Relaxed crystal structures

MgHg2ZnSe4 (I-4), relaxed in r2SCAN:
{"group": "I-4", "cell": {"a": 5.989, "c": 11.97}, "sites": [["Mg", "2a", 0, 0, 0], ["Hg", "2b", 0, 0, 0.5], ["Hg", "2c", 0, 0.5, 0.25], ["Zn", "2d", 0, 0.5, 0.75], ["Se", "8g", 0.2266, 0.2584, 0.8714]]}

MgHg2ZnS4 (I-4), relaxed in r2SCAN+rVV10:
{"group": "I-4", "cell": {"a": 5.699, "c": 11.355}, "sites": [["Mg", "2a", 0, 0, 0], ["Hg", "2b", 0, 0, 0.5], ["Hg", "2c", 0, 0.5, 0.25], ["Zn", "2d", 0, 0.5, 0.75], ["S", "8g", 0.2236, 0.2582, 0.8714]]}
